Relaxed structures from a DFT study of the hcp Ru(0001) / about 5 Å of melt-quenched TaN / hcp Ru(0001) junction

They can include metastable forms and reference structures, such as a clean host or a free molecule. Learned potentials proposed many of the starting structures, and made any amorphous part.

One of the parted halves (N16Ru60Ta16), relaxed in r2SCAN with the first 24 atoms held:
92
Lattice="9.3681 0 0 -4.6841 8.113 0 0 0 38" pbc="T T F"
Ru 4.148 0.302 28.908
Ru 8.832 0.302 28.908
Ru 1.806 1.655 28.908
Ru 6.49 1.655 28.908
Ru -0.536 3.007 28.908
Ru 4.148 3.007 28.908
Ru 1.806 4.359 28.908
Ru 6.49 4.359 28.908
Ru -0.536 5.711 28.908
Ru 4.148 5.711 28.908
Ru -2.878 7.063 28.908
Ru 1.806 7.063 28.908
Ru 1.025 0.302 31.039
Ru 5.709 0.302 31.039
Ru 3.367 1.655 31.039
Ru 8.051 1.655 31.039
Ru 1.025 3.007 31.039
Ru 5.709 3.007 31.039
Ru -1.317 4.359 31.039
Ru 3.367 4.359 31.039
Ru 1.025 5.711 31.039
Ru 5.709 5.711 31.039
Ru -1.317 7.063 31.039
Ru 3.367 7.063 31.039
N 2.091 5.95 16.393
N 0.444 2.991 16.542
N -2.312 7.804 16.583
N 3.183 2.439 16.855
N 6.555 4.307 16.915
Ta 1.559 1.458 17.124
Ta 1.897 4.291 17.318
Ta 2.047 7.589 17.302
Ta 4.086 0.392 17.457
Ta 5.004 3.347 17.765
Ta -1.183 3.381 17.755
Ta -2.686 6.156 17.775
N 8.157 1.504 18.683
N 3.346 4.25 18.822
N 0.394 4.294 18.847
N 5.18 6.962 18.852
N -1.086 7.061 18.862
N 4.896 1.563 18.971
N 1.872 1.566 19.1
N 1.901 6.941 19.062
Ta 6.576 2.51 20.026
Ta 5.068 5.154 20.03
Ta 3.702 7.958 20.005
Ta -1.162 5.237 20.085
Ta 0.274 2.461 20.153
Ta 1.863 5.107 20.178
Ta -2.704 7.869 20.242
Ta 0.313 7.897 20.219
Ta 3.434 2.557 20.253
N 6.745 0.677 20.974
N 3.49 6.046 20.962
N 6.595 4.301 21.145
Ru 8.044 1.569 22.312
Ru 0.971 0.353 22.431
Ru 1.146 3.018 22.439
Ru 3.384 4.433 22.353
Ru 0.913 5.745 22.445
Ru 3.347 1.537 22.487
Ru 5.662 3.012 22.522
Ru 5.821 5.727 22.55
Ru -1.267 7.076 22.482
Ru -1.268 4.276 22.554
Ru 5.737 0.28 22.689
Ru 3.363 7.038 22.698
Ru 1.804 1.663 24.63
Ru -0.496 2.972 24.616
Ru 4.128 3.001 24.614
Ru 1.824 4.371 24.63
Ru -2.872 7.095 24.638
Ru 4.127 0.286 24.71
Ru 8.836 0.335 24.69
Ru 6.493 1.701 24.667
Ru 6.491 4.344 24.685
Ru -0.554 5.684 24.656
Ru 4.199 5.695 24.657
Ru 1.786 7.039 24.702
Ru 1.024 0.305 26.787
Ru 5.712 0.31 26.791
Ru 3.367 1.66 26.786
Ru 8.059 1.659 26.773
Ru 1.034 3.013 26.783
Ru 5.7 3.011 26.792
Ru -1.312 4.35 26.785
Ru 3.367 4.361 26.768
Ru 1.022 5.69 26.775
Ru 5.72 5.714 26.79
Ru -1.317 7.058 26.789
Ru 3.375 7.063 26.793
